Relaxed structures: Ge0.875Sn0.125/Si0.28125Ge0.71875 on Ge(001)

Each layer is strained to the substrate's lattice, and an alloy is one quasirandom cell.

A superlattice of the two layers (Ge76Si15Sn5), relaxed in r2SCAN:
96
Lattice="7.9903 0 0 0 7.9903 0 0 0 34.1666" pbc="T T T"
Ge 4.009 3.984 0.744
Ge 7.978 4.04 0.7
Ge 0 7.936 0.727
Ge 4 0.006 0.798
Ge 1.98 4.023 2.111
Ge 6.013 4.002 2.176
Ge 1.976 7.958 2.178
Ge 6.02 7.974 2.194
Ge 1.905 2.026 3.487
Ge 6.09 1.997 3.583
Ge 2.01 5.957 3.613
Ge 5.985 5.983 3.648
Ge 0.052 2.02 5.044
Sn 3.95 2.013 5.039
Ge 0.022 5.966 5.037
Ge 3.976 5.959 5.096
Ge 0.103 7.978 6.418
Ge 0.026 4.006 6.513
Ge 3.873 7.913 6.535
Ge 3.98 4.051 6.629
Sn 6.018 0.051 7.94
Ge 1.966 4.026 8.037
Ge 6.033 3.966 7.956
Ge 1.951 7.95 8.022
Ge 1.916 1.993 9.411
Ge 6.088 2.095 9.484
Ge 1.974 5.988 9.532
Sn 5.991 5.92 9.623
Ge 0.027 2.02 10.972
Sn 3.982 2.02 10.98
Ge 0.104 5.981 11.074
Ge 3.871 5.968 11.092
Ge 0.022 0.007 12.43
Ge 0.047 3.995 12.464
Ge 3.973 7.927 12.525
Ge 3.947 4.055 12.587
Ge 6.032 4.031 13.898
Ge 1.97 7.986 13.923
Ge 6.02 7.952 13.877
Ge 1.953 4 13.988
Ge 1.913 1.977 15.335
Ge 6.074 1.987 15.253
Ge 1.97 6.012 15.394
Ge 6.019 6.002 15.381
Sn 4.017 2.01 16.814
Ge 7.967 1.954 16.793
Ge -0.001 6.036 16.84
Ge 3.993 5.984 16.806
Si 7.984 0.01 18.243
Ge 7.985 3.985 18.187
Si 3.999 4.093 18.272
Ge 4 7.901 18.322
Si 1.954 0.011 19.619
Ge 2.003 3.988 19.615
Ge 5.987 4.023 19.618
Si 6.035 7.971 19.615
Si 1.999 1.973 20.965
Ge 5.99 1.967 20.978
Ge 1.943 6.023 21.01
Ge 6.048 6.031 21.036
Ge 0.033 1.988 22.37
Ge 3.961 1.979 22.373
Si 0.01 6.003 22.429
Ge 3.987 6.011 22.382
Ge 0.008 4.016 23.772
Ge 3.99 3.999 23.78
Ge 0.035 7.969 23.811
Ge 3.962 7.986 23.821
Ge 1.993 4.008 25.202
Ge 6 4.004 25.196
Si 2.001 7.98 25.207
Ge 5.991 7.983 25.2
Ge 1.998 1.968 26.568
Ge 5.996 1.995 26.594
Ge 2 6.026 26.622
Ge 5.994 5.997 26.648
Ge 0.009 1.961 27.997
Ge 3.99 2.013 27.997
Si 0.012 6.029 28.006
Si 3.986 5.98 28.006
Ge 0.016 4.019 29.341
Si 3.984 4.021 29.341
Si 0.009 7.967 29.388
Ge 3.991 7.965 29.393
Si 1.973 0.013 30.749
Ge 5.968 4.005 30.71
Si 6.022 7.981 30.713
Ge 2.027 3.977 30.753
Si 1.998 1.965 32.105
Ge 5.996 1.965 32.088
Ge 1.982 6.021 32.136
Ge 6.014 6.024 32.112
Ge 0.023 1.987 33.498
Ge 3.976 1.973 33.496
Ge 4.009 6.012 33.534
Si 7.982 5.996 33.485
